Relaxed surfaces of Sc4CaNd3Te8 (R-3m)

Miller indices refer to the conventional cell with roughly a = 8.6 Å, c = 21.3 Å. A slab's termination, or an adsorbate's site, needn't be the most stable one. Unless it was free, the lattice is the bulk crystal's, which may come from another functional.

A (01-12) slab (2 Ca, 6 Nd, 8 Sc and 16 Te atoms), relaxed in r2SCAN with the first 16 atoms held:
32
Lattice="8.6183 0 0 0 8.6935 0 0 0 24.9116" pbc="T T F"
Te 2.177 2.197 10.824
Te 6.441 2.197 10.824
Sc 0 0.15 10.928
Sc 4.309 0.15 10.928
Nd 0 4.496 10.928
Ca 4.309 4.496 10.928
Te 2.177 6.795 11.031
Te 6.441 6.795 11.031
Te 0 0.039 13.916
Te 4.309 0.033 13.88
Nd 2.155 2.36 13.988
Nd 6.464 2.36 13.988
Sc 2.155 6.707 13.988
Sc 6.464 6.707 13.988
Te 0 4.688 14.095
Te 4.309 4.682 14.059
Te 0 4.343 7.56
Te 4.309 4.336 7.648
Te 0 0.291 7.744
Te 4.309 0.303 7.767
Nd 2.107 6.658 8.04
Nd 6.511 6.658 8.04
Sc 2.085 2.338 8.071
Sc 6.534 2.338 8.071
Sc 0 4.51 16.837
Sc 4.309 4.452 16.819
Nd 4.309 0.266 16.857
Ca 0 0.18 16.954
Te 2.165 6.573 17.123
Te 6.453 6.573 17.123
Te 2.117 2.505 17.32
Te 6.502 2.505 17.32

A (12-32) slab (4 Ca, 12 Nd, 16 Sc and 32 Te atoms), relaxed in r2SCAN with the first 32 atoms held:
64
Lattice="12.2414 0 0 5.9613 13.7328 0 0 0 27.8887" pbc="T T F"
Te 6.146 5.403 11.837
Te 15.252 12.236 11.85
Nd 2.981 5.514 11.898
Sc 9.101 5.514 11.898
Sc 5.961 12.381 11.898
Nd 12.082 12.381 11.898
Te 8.912 12.525 11.946
Te 12.056 5.625 11.959
Te 3.08 2.635 13.215
Te 12.214 9.516 13.244
Sc 6.068 2.775 13.262
Ca 12.188 2.775 13.262
Te 9.055 2.915 13.308
Nd 9.048 9.641 13.262
Sc 15.169 9.641 13.262
Te 5.883 9.766 13.279
Sc 3.034 0.035 14.625
Nd 9.154 0.035 14.625
Te 9.184 6.757 14.578
Nd 6.014 6.902 14.625
Sc 12.135 6.902 14.625
Te 6.04 13.657 14.565
Te 5.989 0.146 14.686
Te 15.086 7.046 14.673
Te 15.216 10.888 15.943
Te 6.146 4.037 15.972
Nd 2.981 4.162 15.989
Sc 9.101 4.162 15.989
Te 12.056 4.287 16.007
Sc 5.961 11.028 15.989
Ca 12.082 11.028 15.989
Te 8.949 11.168 16.036
Te 15.31 13.587 7.697
Te 2.893 0.071 7.794
Ca 12.074 13.578 8.096
Sc 5.967 13.484 8.374
Te 12.218 10.7 8.971
Te 5.871 10.827 9.146
Sc 15.129 11.117 9.345
Nd 9.074 11.011 9.379
Te 9.15 7.974 10.309
Te 15.069 8.308 10.398
Te 12.314 1.462 10.534
Te 5.969 1.634 10.499
Sc 3.047 1.188 10.569
Nd 9.12 1.243 10.586
Ca 6.013 8.211 10.668
Sc 12.057 8.357 10.736
Sc 6.123 1.389 17.138
Nd 12.121 1.405 17.167
Te 12.218 8.065 17.333
Nd 9.038 8.422 17.33
Sc 15.159 8.474 17.33
Te 5.872 8.235 17.395
Te 3.115 1.361 17.527
Te 9.003 1.713 17.633
Nd 15.156 12.377 18.544
Sc 9.005 12.21 18.588
Te 6.067 12.55 18.794
Te 11.955 12.738 18.843
Sc 5.954 9.909 19.561
Nd 12.058 9.855 19.725
Te 15.282 9.58 20.123
Te 8.856 9.767 20.253
